Relaxed point defects in Ta2SiTe4 (P21/c)

Each is one defect in a periodic cell, named by the atoms that it adds and removes. Nearby atoms may have rearranged, and its site needn't be the most stable one. Unless it was free, the lattice is the bulk crystal's, which may come from another functional.

One Ta vacancy (Si8Ta15Te32, charge -3), relaxed in r2SCAN+rVV10:
55
Lattice="5.7242 -7.8652 6.1798 5.7242 7.8652 6.1798 -3.7155 0 12.1346" pbc="T T T"
Te 1.297 0.839 2.18
Te 0.468 -0.918 5.014
Si 5.713 -7.805 6.199
Si 5.715 0.009 6.184
Ta 5.529 -5.14 6.818
Ta 5.528 2.697 6.827
Te 3.479 -3.009 6.943
Te 3.526 4.87 7.02
Te 3.397 0.897 7.295
Te 7.155 -2.996 8.06
Te 7.081 4.871 8.098
Te -0.558 0.875 8.346
Te 7.015 0.884 8.409
Ta 4.994 -1.287 8.554
Ta 4.972 6.721 8.687
Si 4.803 -4.109 9.181
Si 4.785 3.973 9.242
Ta 4.596 1.247 9.844
Te 2.573 -0.891 10.014
Te 2.564 -4.81 10.304
Te 2.472 3.03 10.341
Te -1.382 -0.889 11.006
Te 6.185 -0.897 11.119
Te 6.057 -4.779 11.363
Te 6.091 3.027 11.438
Ta 4.055 -2.686 11.623
Ta 4.063 5.186 11.62
Si 3.896 -7.806 12.179
Si 3.868 -0.025 12.239
Ta 3.681 -5.236 12.892
Ta 3.681 2.654 12.876
Te 1.648 -3.076 13.04
Te 1.64 4.794 13.068
Te 9.148 0.836 13.408
Te 1.539 0.879 13.357
Te 5.273 -3.06 14.143
Te 5.269 4.789 14.175
Te 5.165 0.871 14.475
Ta 3.131 -1.265 14.641
Ta 3.144 6.606 14.641
Si 2.947 -3.946 15.266
Si 2.939 3.947 15.283
Ta 2.743 -6.609 15.927
Ta 2.738 1.276 15.91
Te 0.71 -0.85 16.072
Te 8.276 -0.907 16.25
Te 0.617 -4.802 16.405
Te 0.601 3.071 16.423
Te 4.323 -0.853 17.186
Te 4.229 -4.793 17.51
Te 4.232 3.065 17.521
Ta 2.195 -2.649 17.669
Ta 2.2 5.229 17.684
Te 7.253 0.873 19.583
Te 6.444 -0.882 22.247

One Si vacancy (Si7Ta16Te32, charge -4), relaxed in r2SCAN+rVV10:
55
Lattice="5.7242 -7.8652 6.1798 5.7242 7.8652 6.1798 -3.7155 0 12.1346" pbc="T T T"
Te 1.225 0.794 2.093
Te 0.474 -0.849 4.94
Ta 5.528 -5.17 6.834
Ta 5.537 2.65 6.803
Te 3.489 -3.041 6.997
Te 3.525 4.79 6.963
Te 3.4 0.88 7.304
Te 7.127 -3.034 8.105
Te 7.12 4.79 8.057
Te -0.559 0.844 8.307
Te 7.024 0.868 8.416
Ta 4.991 -1.263 8.583
Ta 4.978 6.566 8.636
Si 4.805 -3.965 9.199
Si 4.808 3.939 9.199
Ta 4.602 -6.595 9.824
Ta 4.601 1.263 9.854
Te 2.566 -0.876 10.024
Te 2.463 -4.813 10.34
Te 2.475 3.06 10.328
Te 6.191 -0.883 11.136
Te -1.539 -0.783 11.089
Te 6.098 -4.817 11.442
Te 6.1 3.061 11.436
Ta 4.056 -2.677 11.617
Ta 4.057 5.218 11.61
Si 3.866 -7.864 12.244
Si 3.867 0.001 12.245
Ta 3.677 -5.216 12.879
Ta 3.679 2.679 12.873
Te 1.637 4.817 13.047
Te 1.636 -3.059 13.052
Te 9.272 0.785 13.399
Te 1.543 0.886 13.355
Te 5.271 4.817 14.149
Te 5.259 -3.058 14.163
Te 5.167 0.877 14.467
Ta 3.132 -1.261 14.636
Ta 3.129 6.596 14.665
Si 2.925 -3.937 15.291
Si 2.93 3.967 15.291
Ta 2.758 -6.564 15.854
Ta 2.743 1.265 15.907
Te 0.71 -0.866 16.073
Te 8.294 -0.845 16.18
Te 0.614 -4.789 16.433
Te 0.607 3.036 16.384
Te 4.334 -0.879 17.187
Te 4.209 -4.786 17.527
Te 4.244 3.043 17.494
Ta 2.195 -2.648 17.686
Ta 2.205 5.173 17.655
Si 2.009 0.001 18.312
Te 7.259 0.854 19.551
Te 6.508 -0.789 22.397

One Si vacancy (Si7Ta16Te32, charge -3, atomic moments summing to 0.6 μB), relaxed in r2SCAN+rVV10:
55
Lattice="5.7242 -7.8652 6.1798 5.7242 7.8652 6.1798 -3.7155 0 12.1346" pbc="T T T"
Te 1.241 0.829 2.17
Te 0.466 -0.857 4.952
Si -1.857 0.001 6.065
Ta 5.538 2.667 6.8
Ta 5.513 -5.181 6.874
Te 3.542 4.836 6.945
Te 3.492 -3.04 6.998
Te 3.402 0.886 7.297
Te 7.117 4.836 8.035
Te 7.124 -3.035 8.103
Te -0.559 0.851 8.293
Te 7.025 0.876 8.409
Ta 4.993 -1.258 8.58
Ta 4.978 6.6 8.633
Si 4.799 -3.953 9.214
Si 4.808 3.953 9.19
Ta 4.603 1.268 9.844
Ta 4.596 -6.585 9.851
Te 2.568 -0.87 10.022
Te 2.458 -4.804 10.35
Te 2.476 3.058 10.323
Te -1.479 -0.82 11.037
Te 6.191 -0.876 11.133
Te 6.098 3.062 11.426
Te 6.096 -4.805 11.455
Ta 4.053 -2.669 11.624
Ta 4.058 5.206 11.605
Si 3.867 0.001 12.245
Ta 3.676 -5.204 12.884
Ta 3.681 2.671 12.866
Te 1.637 4.807 13.035
Te 1.635 -3.06 13.063
Te 1.543 0.879 13.356
Te 9.213 0.822 13.453
Te 5.277 4.806 14.139
Te 5.258 -3.056 14.167
Te 5.166 0.872 14.469
Ta 3.131 -1.266 14.645
Ta 3.138 6.588 14.638
Si 2.925 -3.951 15.299
Si 2.935 3.955 15.275
Ta 2.756 -6.598 15.857
Ta 2.741 1.26 15.91
Te 0.709 -0.875 16.08
Te 8.293 -0.849 16.197
Te 0.61 3.038 16.387
Te 0.616 -4.834 16.455
Te 4.332 -0.884 17.192
Te 4.192 -4.834 17.545
Te 4.242 3.042 17.491
Ta 2.221 5.184 17.616
Ta 2.196 -2.665 17.689
Si 2.009 0.001 18.312
Te 7.268 0.859 19.536
Te 6.492 -0.827 22.32

One interstitial Ta atom (Si8Ta17Te32, charge +1), loosely relaxed in r2SCAN+rVV10:
57
Lattice="5.7242 -7.8652 6.1798 5.7242 7.8652 6.1798 -3.7155 0 12.1346" pbc="T T T"
Te 1.435 0.905 2.289
Te 0.529 -0.863 5.007
Si -1.801 0.001 6.133
Si 5.638 0.037 6.177
Ta 5.602 -5.117 6.845
Ta 5.507 2.688 6.807
Te 3.544 4.867 7.002
Te 3.472 -3.072 7.055
Te 3.349 0.922 7.307
Te 7.134 -2.984 8.131
Te 7.167 4.77 8.125
Te 6.982 0.88 8.4
Te -0.545 0.878 8.522
Ta 4.972 -1.239 8.588
Ta 5.061 6.609 8.643
Si 4.817 3.949 9.222
Si 4.838 -3.898 9.262
Ta 4.566 1.286 9.848
Ta 4.68 -6.573 9.878
Te 2.576 -0.884 9.995
Te 2.453 3.12 10.321
Te 2.516 -4.853 10.371
Te -0.724 -1.735 10.972
Te 6.17 -0.853 11.144
Te 6.087 3.031 11.442
Te 6.142 -4.787 11.507
Ta 4.048 -2.667 11.626
Ta 4.092 5.214 11.617
Ta -1.507 0.648 11.688
Si 3.837 0.004 12.222
Si 11.374 -0.08 12.328
Ta 3.726 -5.213 12.925
Ta 3.641 2.675 12.851
Te 1.616 -3.101 13.036
Te 1.707 4.898 13.101
Te 1.473 0.918 13.287
Te 9.224 0.893 13.509
Te 5.292 4.753 14.102
Te 5.237 -2.997 14.165
Te 5.091 0.869 14.462
Ta 3.055 -1.252 14.612
Ta 3.24 6.626 14.806
Si 2.862 -3.857 15.22
Si 2.95 3.913 15.28
Ta 2.671 -6.415 15.861
Ta 2.645 1.262 15.887
Te 0.633 -0.869 16.069
Te 8.362 -0.808 16.236
Te 0.597 3.125 16.408
Te 0.542 -4.732 16.464
Te 4.245 -0.834 17.172
Te 4.297 -4.519 17.46
Te 4.202 2.881 17.524
Ta 2.121 -2.603 17.734
Ta 2.339 5.198 17.69
Te 7.303 0.83 19.503
Te 6.464 -0.862 22.301

One interstitial Ta atom (Si8Ta17Te32, charge +3, atomic moments summing to 1.4 μB), loosely relaxed in r2SCAN+rVV10:
57
Lattice="5.7242 -7.8652 6.1798 5.7242 7.8652 6.1798 -3.7155 0 12.1346" pbc="T T T"
Si 0.069 0.024 0.087
Te 1.314 0.858 2.25
Te 0.43 -0.882 4.965
Si 5.674 0.009 6.167
Ta 5.57 -5.182 6.82
Ta 5.555 2.67 6.798
Te 3.526 -3.033 7
Te 3.479 4.783 7.001
Te 3.43 0.853 7.305
Te 7.115 4.825 8.083
Te 7.171 -3.107 8.193
Te -0.618 0.849 8.281
Te 7.098 0.88 8.379
Ta 5.048 -1.282 8.607
Ta 4.969 6.599 8.585
Si 4.811 3.923 9.204
Si 4.713 -3.936 9.255
Ta 4.573 -6.599 9.845
Ta 4.637 1.237 9.857
Te 2.607 -0.888 10.018
Te 2.441 -4.787 10.314
Te 2.478 2.982 10.288
Te -1.436 -0.894 10.961
Te 6.219 -0.876 11.173
Te 6.086 -4.839 11.448
Te 6.09 3.067 11.444
Ta 4.018 5.192 11.568
Ta 4.071 -2.669 11.651
Si 3.884 -0.005 12.248
Ta 3.661 -5.188 12.857
Ta 3.649 2.651 12.857
Te 1.592 4.787 12.938
Te 1.639 -3.04 13.062
Te 1.545 0.84 13.358
Te 9.138 0.907 13.464
Te 5.182 4.842 14.118
Te 5.291 -3.086 14.166
Te 5.176 0.911 14.453
Ta 3.167 -1.283 14.63
Ta 3.007 6.611 14.592
Si 2.961 -3.929 15.291
Si 2.905 3.932 15.283
Ta 2.702 -6.589 15.921
Ta 2.755 1.272 15.908
Te 0.749 -0.897 16.093
Te 8.266 -0.869 16.159
Te 0.625 -4.756 16.444
Te 0.594 3.02 16.416
Te 4.38 -0.843 17.148
Te 4.263 -4.829 17.497
Te 4.229 3.113 17.469
Ta 2.262 -2.653 17.724
Ta 2.146 5.202 17.682
Si 9.581 -0.005 18.396
Te 7.213 0.974 19.565
Ta 5.413 -1.15 19.733
Te 6.366 -0.829 22.341

One interstitial Ta atom (Si8Ta17Te32, charge +5), relaxed in r2SCAN+rVV10:
57
Lattice="5.7242 -7.8652 6.1798 5.7242 7.8652 6.1798 -3.7155 0 12.1346" pbc="T T T"
Te 1.27 0.898 2.257
Te 0.478 -0.871 4.951
Si 5.575 0.024 6.203
Si 5.722 7.854 6.198
Ta 5.53 -5.2 6.83
Ta 5.526 2.682 6.818
Te 3.482 -3.051 6.952
Te 3.497 4.803 6.985
Te 3.359 0.884 7.289
Te 7.127 4.819 8.111
Te 7.081 -3.079 8.276
Te -0.549 0.871 8.255
Te 6.992 0.856 8.398
Ta 4.957 -1.268 8.605
Ta 4.984 6.581 8.601
Si 4.572 -3.958 9.21
Si 4.809 3.924 9.195
Ta 4.561 -6.607 9.842
Ta 4.589 1.279 9.829
Te 2.531 -0.865 10.03
Te 2.387 -4.831 10.313
Te 2.474 3.054 10.323
Te -1.371 -0.876 11.035
Te 6.164 -0.875 11.146
Te 6.057 -4.797 11.403
Te 6.124 3.039 11.417
Ta 4.021 -2.668 11.613
Ta 4.115 5.181 11.575
Si 3.857 -0.008 12.221
Si 3.868 7.855 12.235
Ta 3.664 -5.204 12.842
Ta 3.725 2.638 12.856
Te 1.592 -3.054 13.069
Te 1.828 4.728 13.138
Te 1.557 0.901 13.352
Te 9.123 0.872 13.465
Te 5.247 -3.071 14.134
Te 5.319 4.815 14.149
Te 5.209 0.87 14.424
Ta 3.126 -1.257 14.61
Ta 3.171 6.607 14.687
Si 2.874 -3.922 15.202
Si 3.096 3.925 15.397
Ta 2.761 -6.587 15.898
Ta 2.744 1.309 15.891
Te 0.713 -0.864 16.065
Te 8.289 -0.904 16.192
Te 0.612 -4.816 16.421
Te 0.631 3.083 16.398
Te 4.328 -0.643 17.116
Te 4.294 -5.023 17.508
Te 4.266 3.046 17.564
Ta 2.258 -2.668 17.671
Ta 2.214 5.208 17.698
Ta 5.061 -2.733 18.434
Te 7.27 0.861 19.544
Te 6.452 -0.872 22.279

One interstitial Ta atom (Si8Ta17Te32, charge -1), relaxed in r2SCAN+rVV10:
57
Lattice="5.7242 -7.8652 6.1798 5.7242 7.8652 6.1798 -3.7155 0 12.1346" pbc="T T T"
Te 1.452 0.741 2.5
Te 0.492 -0.919 5.053
Si -1.831 0.004 6.117
Si 5.636 -0.001 6.166
Ta 5.788 -5.19 6.834
Ta 5.488 2.624 6.803
Te 3.481 -3.055 7.042
Te 3.537 4.854 7.004
Te 3.332 0.883 7.29
Te 7.152 -2.986 8.137
Te 7.154 4.688 8.133
Te 6.972 0.845 8.408
Te -0.513 0.873 8.401
Ta 4.952 -1.269 8.582
Ta 5.076 6.551 8.666
Si 4.814 -3.938 9.23
Si 4.793 3.912 9.225
Ta 4.537 1.261 9.833
Ta 4.678 -6.587 9.894
Te 2.522 -0.898 9.985
Te 2.486 -4.871 10.327
Te 2.43 3.104 10.3
Te -1.038 -1.431 11.054
Te 6.136 -0.843 11.149
Te 6.039 3.016 11.447
Te 6.133 -4.774 11.498
Ta 4.018 -2.68 11.59
Ta 4.043 5.204 11.634
Ta -1.428 1.115 12.051
Si -3.53 -0.169 12.198
Si 3.787 -0.008 12.196
Ta 3.708 -5.22 12.885
Ta 3.586 2.674 12.852
Te 1.585 -3.108 12.99
Te 1.642 4.9 13.085
Te 1.404 0.938 13.261
Te 9.384 0.861 13.459
Te 5.221 -2.972 14.103
Te 5.265 4.744 14.138
Te 5.063 0.871 14.428
Ta 3.024 -1.258 14.58
Ta 3.218 6.615 14.713
Si 2.88 -3.874 15.194
Si 2.907 3.934 15.278
Ta 2.844 -6.436 15.909
Ta 2.619 1.263 15.866
Te 0.647 -0.904 16.069
Te 8.356 -0.82 16.202
Te 0.547 3.089 16.406
Te 0.667 -4.773 16.493
Te 4.249 -0.794 17.125
Te 4.49 -4.28 17.305
Te 4.184 2.904 17.485
Ta 2.177 -2.609 17.743
Ta 2.262 5.127 17.711
Te 7.293 0.838 19.526
Te 6.568 -0.782 22.362

One interstitial Ta atom (Si8Ta17Te32, charge +2, atomic moments summing to 0.7 μB), relaxed in r2SCAN+rVV10:
57
Lattice="5.7242 -7.8652 6.1798 5.7242 7.8652 6.1798 -3.7155 0 12.1346" pbc="T T T"
Te 1.319 0.864 2.249
Te 0.449 -0.874 4.962
Si 5.642 0.009 6.149
Ta 5.562 -5.182 6.818
Ta 5.557 2.662 6.797
Te 3.505 -3.042 6.99
Te 3.493 4.79 7.002
Te 3.408 0.864 7.299
Te 7.124 4.819 8.081
Te 7.156 -3.089 8.173
Te -0.603 0.852 8.289
Te 7.093 0.845 8.359
Ta 5.018 -1.286 8.595
Ta 4.981 6.595 8.592
Si 4.704 -3.939 9.247
Si 4.818 3.921 9.205
Ta 4.581 -6.6 9.847
Ta 4.633 1.239 9.845
Te 2.594 -0.873 10.016
Te 2.442 -4.798 10.314
Te 2.482 3.003 10.286
Te -1.406 -0.891 10.974
Te 6.212 -0.881 11.151
Te 6.082 -4.829 11.446
Te 6.09 3.054 11.446
Ta 4.063 -2.664 11.644
Ta 4.036 5.2 11.58
Si -3.63 0.018 12.222
Si 3.89 -0.004 12.246
Si 3.871 7.861 12.226
Ta 3.651 2.638 12.85
Ta 3.657 -5.192 12.856
Te 1.615 4.778 12.957
Te 1.636 -3.029 13.054
Te 1.543 0.836 13.354
Te 9.142 0.892 13.461
Te 5.193 4.827 14.13
Te 5.282 -3.082 14.159
Te 5.172 0.899 14.462
Ta 3.161 -1.283 14.638
Ta 3.023 6.607 14.614
Si 2.951 -3.925 15.288
Si 2.91 3.935 15.293
Ta 2.715 -6.588 15.931
Ta 2.74 1.279 15.903
Te 0.72 -0.888 16.075
Te 8.276 -0.866 16.167
Te 0.618 -4.768 16.438
Te 0.589 3.041 16.419
Te 4.362 -0.838 17.177
Te 4.256 -4.81 17.497
Te 4.231 3.094 17.473
Ta 2.233 -2.649 17.714
Ta 2.165 5.208 17.688
Te 7.223 0.957 19.576
Ta 5.442 -1.158 19.742
Te 6.367 -0.805 22.354

One interstitial Si atom (Si9Ta16Te32, charge -2), loosely relaxed in r2SCAN+rVV10:
57
Lattice="5.7242 -7.8652 6.1798 5.7242 7.8652 6.1798 -3.7155 0 12.1346" pbc="T T T"
Si 0.44 0.855 2.149
Te 0.334 -0.75 4.785
Ta 5.256 -5.182 6.755
Ta 5.596 2.671 6.84
Te 3.435 -2.901 6.947
Te 3.43 4.668 6.928
Te 3.489 0.878 7.337
Te 7.047 -3.195 8.13
Te 7.037 4.96 8.083
Te -0.69 0.873 8.27
Te 7.104 0.893 8.457
Ta 4.744 6.573 8.518
Ta 5.03 -1.271 8.604
Si 4.628 -3.944 9.174
Si 4.79 3.931 9.212
Ta 4.258 -6.57 9.812
Ta 4.714 1.273 9.892
Te 2.658 -0.787 10.096
Te 2.277 -4.657 10.373
Te 2.544 2.986 10.41
Te -1.514 -0.821 10.988
Te 6.308 -0.985 11.101
Te 5.946 -4.891 11.35
Te 6.202 3.162 11.417
Ta 4.071 -2.658 11.647
Ta 4.047 5.214 11.617
Si 4.15 -0.008 12.312
Si 11.27 0.021 12.38
Ta 3.569 -5.177 12.867
Ta 3.881 2.697 12.918
Te 1.668 -2.926 13.113
Te 1.656 4.685 13.073
Te 1.924 0.824 13.376
Te 8.839 0.872 13.38
Te -0.929 0.857 14.007
Te 5.298 -3.173 14.179
Te 5.294 4.938 14.155
Te 5.348 0.886 14.564
Ta 3.043 6.593 14.619
Ta 3.288 -1.277 14.73
Si 2.91 -3.933 15.341
Si 3.013 3.942 15.311
Ta 2.594 -6.593 15.888
Ta 2.91 1.27 15.992
Te 8.127 -0.979 16.211
Te 0.847 -0.801 16.161
Te 0.5 -4.71 16.319
Te 0.709 2.978 16.397
Te 4.434 -0.951 17.301
Te 4.077 -4.928 17.581
Te 4.306 3.134 17.588
Ta 2.218 -2.677 17.719
Ta 2.156 5.197 17.677
Si 2.133 -0.012 18.372
Si 9.453 0.005 18.39
Te 7.157 0.895 19.524
Te 6.361 -0.943 22.219

One interstitial Si atom (Si9Ta16Te32, charge -1, atomic moments summing to 0.6 μB), loosely relaxed in r2SCAN+rVV10:
57
Lattice="5.7242 -7.8652 6.1798 5.7242 7.8652 6.1798 -3.7155 0 12.1346" pbc="T T T"
Si 0.467 0.753 2.229
Te 0.357 -0.788 4.828
Ta 5.377 -5.216 6.799
Ta 5.588 2.663 6.843
Te 3.44 4.685 6.934
Te 3.448 -2.969 6.958
Te 3.452 0.877 7.323
Te 7.053 -3.11 8.12
Te 7.056 4.904 8.105
Te -0.658 0.87 8.268
Te 7.075 0.863 8.436
Ta 4.778 6.536 8.543
Ta 4.996 -1.272 8.588
Si 4.66 -3.954 9.19
Si 4.78 3.908 9.221
Ta 4.288 -6.579 9.836
Ta 4.681 1.263 9.878
Te 2.629 -0.807 10.076
Te 2.294 -4.685 10.36
Te 2.52 2.99 10.404
Te -1.473 -0.818 11.019
Te 6.278 -0.974 11.1
Te 5.969 -4.884 11.361
Te 6.171 3.127 11.425
Ta 4.054 -2.667 11.633
Ta 4.043 5.201 11.622
Si 4.108 -0.018 12.292
Si 11.32 -0.009 12.397
Ta 3.582 -5.189 12.864
Ta 3.834 2.676 12.913
Te 1.646 -2.966 13.084
Te 1.656 4.708 13.09
Te 1.854 0.794 13.356
Te 8.906 0.868 13.397
Te -0.999 1.367 14.015
Te 5.286 -3.152 14.162
Te 5.294 4.899 14.157
Te 5.314 0.868 14.54
Ta 3.079 6.593 14.644
Ta 3.247 -1.284 14.697
Si 2.903 -3.926 15.288
Si 3.017 3.936 15.318
Ta 2.645 -6.594 15.897
Ta 2.873 1.269 15.965
Te 0.792 -0.818 16.102
Te 8.141 -0.972 16.217
Te 0.542 -4.758 16.365
Te 0.712 3.026 16.429
Te 4.384 -0.931 17.261
Te 4.137 -4.834 17.482
Te 4.299 3.099 17.582
Ta 2.191 -2.671 17.703
Ta 2.186 5.194 17.698
Si 2.072 -0.003 18.345
Si 9.468 -0.006 18.403
Te 7.175 0.878 19.54
Te 6.398 -0.926 22.25

One interstitial Te atom (Si8Ta16Te33, charge +2), loosely relaxed in r2SCAN+rVV10:
57
Lattice="5.7242 -7.8652 6.1798 5.7242 7.8652 6.1798 -3.7155 0 12.1346" pbc="T T T"
Te 1.289 0.62 1.875
Te 1.987 1.542 4.317
Te 0.424 -1.131 4.884
Ta 5.536 2.652 6.741
Ta 5.543 -5.216 6.774
Te 3.489 4.776 6.909
Te 3.482 -3.094 6.981
Te 3.395 0.846 7.293
Te 7.094 4.755 8.038
Te 7.123 -3.077 8.074
Te -0.565 0.884 8.26
Te 7.001 0.868 8.38
Ta 4.954 6.535 8.54
Ta 4.977 -1.279 8.568
Si 4.771 -3.928 9.166
Si 4.735 3.89 9.159
Ta 4.569 1.263 9.814
Ta 4.725 -6.613 9.861
Te 2.517 -0.861 9.963
Te 2.504 -4.85 10.325
Te 2.411 3.034 10.299
Te -1.402 -0.858 10.956
Te 6.14 -0.853 11.112
Te 6.065 3.035 11.391
Ta 3.955 -2.591 11.614
Ta 3.996 5.153 11.57
Te 5.955 -4.552 11.67
Si 3.812 0.031 12.219
Si 3.882 7.857 12.211
Ta 3.654 2.653 12.837
Ta 3.617 -5.188 12.896
Te 1.572 -3.046 13.039
Te 1.627 4.779 13.049
Te 1.499 0.898 13.351
Te 9.121 0.88 13.486
Te 5.302 4.808 14.094
Te 5.208 -2.991 14.197
Te 5.152 0.858 14.435
Ta 3.089 -1.245 14.615
Ta 3.153 6.603 14.58
Si 3.082 3.952 15.249
Si 2.874 -3.915 15.258
Ta 2.727 -6.597 15.837
Ta 2.75 1.281 15.874
Te 0.693 -0.912 16.054
Te 8.299 -0.864 16.166
Te 0.768 3.221 16.284
Te 0.582 -4.827 16.382
Te 4.305 -0.878 17.171
Te 4.213 -4.8 17.449
Te 4.287 3.043 17.478
Ta 2.236 5.203 17.639
Ta 2.173 -2.676 17.673
Si 2.004 -0.007 18.288
Te 7.249 0.845 19.474
Te 6.413 -0.923 22.147
Si 7.548 -0.05 24.289

One interstitial Te atom (Si8Ta16Te33, charge -2), relaxed in r2SCAN+rVV10:
57
Lattice="5.7242 -7.8652 6.1798 5.7242 7.8652 6.1798 -3.7155 0 12.1346" pbc="T T T"
Te 1.284 0.93 2.264
Te 0.571 -0.875 4.96
Si -1.723 0 6.123
Si 5.614 -0.009 6.143
Ta 5.45 -5.231 6.785
Ta 5.496 2.682 6.787
Te 3.35 -3.098 6.921
Te 3.53 4.842 6.975
Te 3.317 0.929 7.246
Te 6.911 -3.125 8.126
Te 7.157 4.771 8.12
Te -0.451 0.941 8.348
Ta 4.835 -1.28 8.528
Te 6.848 0.943 8.461
Ta 5.03 6.574 8.633
Si 4.618 -3.983 9.133
Si 4.794 3.92 9.225
Ta 4.462 1.276 9.828
Ta 4.602 -6.615 9.889
Te 2.46 -0.868 9.997
Te 2.437 -4.873 10.377
Te 2.456 3.149 10.368
Te 6.111 -0.885 11.031
Te -1.278 -0.867 11.105
Te 6.102 -4.711 11.369
Te 6.12 2.994 11.391
Ta 3.993 -2.653 11.583
Ta 4.185 5.199 11.665
Si -3.593 -0.009 12.195
Si 3.803 -0.002 12.197
Ta 3.779 -5.161 12.878
Ta 3.767 2.638 12.89
Te 1.586 -3.126 13.019
Te 1.851 4.76 13.112
Te 1.518 0.957 13.33
Te 9.125 0.795 13.519
Te 5.237 -2.988 14.12
Te 5.413 4.761 14.195
Ta 3.009 -1.263 14.533
Te 5.149 0.805 14.467
Ta 3.308 6.599 14.699
Si 2.933 -3.924 15.259
Si 3.075 3.92 15.313
Ta 2.845 -6.566 15.946
Ta 2.704 1.265 15.882
Te 0.628 -0.858 16.017
Te 8.352 -0.894 16.289
Te 0.603 -4.875 16.37
Te 0.642 3.149 16.357
Te 4.212 -0.934 17.009
Te 4.244 2.969 17.545
Te 4.22 -4.717 17.559
Ta 2.076 -2.679 17.646
Ta 2.274 5.213 17.725
Te 7.446 0.965 19.575
Te 5.267 -1.187 19.757
Te 6.563 -0.804 22.353

One interstitial Te atom (Si8Ta16Te33, charge +1, atomic moments summing to 0.7 μB), relaxed in r2SCAN+rVV10:
57
Lattice="5.7242 -7.8652 6.1798 5.7242 7.8652 6.1798 -3.7155 0 12.1346" pbc="T T T"
Te 1.291 0.64 1.882
Te 2.014 1.531 4.372
Te 0.43 -1.118 4.875
Si -1.842 0 6.026
Ta 5.533 -5.23 6.742
Ta 5.547 2.648 6.742
Te 3.496 4.761 6.903
Te 3.489 -3.089 6.98
Te 3.408 0.848 7.306
Te 7.1 4.754 8.037
Te 7.118 -3.098 8.074
Te -0.574 0.898 8.248
Te 7.009 0.861 8.385
Ta 4.967 6.537 8.521
Ta 4.981 -1.284 8.57
Si 4.775 -3.937 9.171
Si 4.743 3.896 9.162
Ta 4.582 1.259 9.821
Ta 4.724 -6.595 9.861
Te 2.514 -0.844 9.962
Te 2.488 -4.84 10.315
Te 2.422 3.035 10.3
Te -1.398 -0.852 10.951
Te 6.131 -0.87 11.117
Te 6.072 3.039 11.397
Ta 3.911 -2.588 11.627
Ta 4.004 5.157 11.568
Te 5.927 -4.509 11.656
Si 3.81 0.033 12.221
Si 11.276 -0.042 12.176
Ta 3.661 2.656 12.841
Ta 3.591 -5.177 12.885
Te 1.633 4.777 13.044
Te 1.535 -3.046 13.054
Te 1.5 0.907 13.358
Te 9.119 0.875 13.482
Te 5.306 4.813 14.09
Te 5.193 -3.004 14.201
Te 5.154 0.853 14.435
Ta 3.083 -1.249 14.614
Ta 3.154 6.603 14.576
Si 2.856 -3.922 15.254
Si 3.086 3.951 15.251
Ta 2.715 -6.597 15.836
Ta 2.758 1.276 15.879
Te 0.702 -0.911 16.06
Te 8.311 -0.868 16.156
Te 0.775 3.212 16.277
Te 0.563 -4.825 16.367
Te 4.308 -0.887 17.169
Te 4.209 -4.806 17.445
Te 4.298 3.041 17.475
Ta 2.243 5.201 17.64
Ta 2.177 -2.684 17.669
Si 2.006 -0.012 18.29
Te 7.242 0.835 19.472
Te 6.42 -0.932 22.15

One interstitial Te atom (Si8Ta16Te33, charge -1, atomic moments summing to 0.7 μB), loosely relaxed in r2SCAN+rVV10:
57
Lattice="5.7242 -7.8652 6.1798 5.7242 7.8652 6.1798 -3.7155 0 12.1346" pbc="T T T"
Te 1.293 0.925 2.271
Te 0.555 -0.878 4.959
Si -1.736 -0.002 6.114
Si 5.624 -0.001 6.145
Ta 5.468 -5.225 6.795
Ta 5.499 2.683 6.786
Te 3.37 -3.091 6.93
Te 3.524 4.834 6.976
Te 3.323 0.923 7.246
Te 6.914 -3.128 8.139
Te 7.148 4.776 8.12
Te -0.465 0.941 8.338
Ta 4.849 -1.27 8.532
Te 6.861 0.955 8.46
Ta 5.025 6.582 8.615
Si 4.614 -3.975 9.151
Si 4.787 3.925 9.223
Ta 4.474 1.277 9.829
Ta 4.598 -6.619 9.878
Te 2.466 -0.863 9.998
Te 2.428 -4.876 10.363
Te 2.448 3.128 10.366
Te 6.114 -0.886 11.042
Te -1.282 -0.874 11.096
Te 6.091 -4.729 11.372
Te 6.119 3 11.392
Ta 3.993 -2.656 11.581
Ta 4.165 5.194 11.657
Si -3.583 -0.002 12.2
Si 3.806 -0.004 12.199
Ta 3.755 -5.163 12.875
Ta 3.768 2.636 12.884
Te 1.581 -3.119 13.016
Te 1.84 4.744 13.114
Te 1.523 0.95 13.333
Te 9.13 0.807 13.504
Te 5.239 -2.998 14.115
Te 5.402 4.773 14.187
Ta 3.021 -1.269 14.537
Te 5.151 0.807 14.46
Ta 3.295 6.602 14.695
Si 2.929 -3.918 15.265
Si 3.072 3.919 15.315
Ta 2.706 1.267 15.88
Ta 2.842 -6.575 15.957
Te 0.639 -0.86 16.027
Te 8.344 -0.894 16.275
Te 0.614 -4.868 16.378
Te 0.64 3.143 16.356
Te 4.231 -0.913 17.006
Te 4.247 2.974 17.542
Te 4.226 -4.718 17.551
Ta 2.095 -2.674 17.657
Ta 2.271 5.204 17.717
Te 7.425 0.966 19.598
Te 5.273 -1.189 19.748
Te 6.563 -0.808 22.365
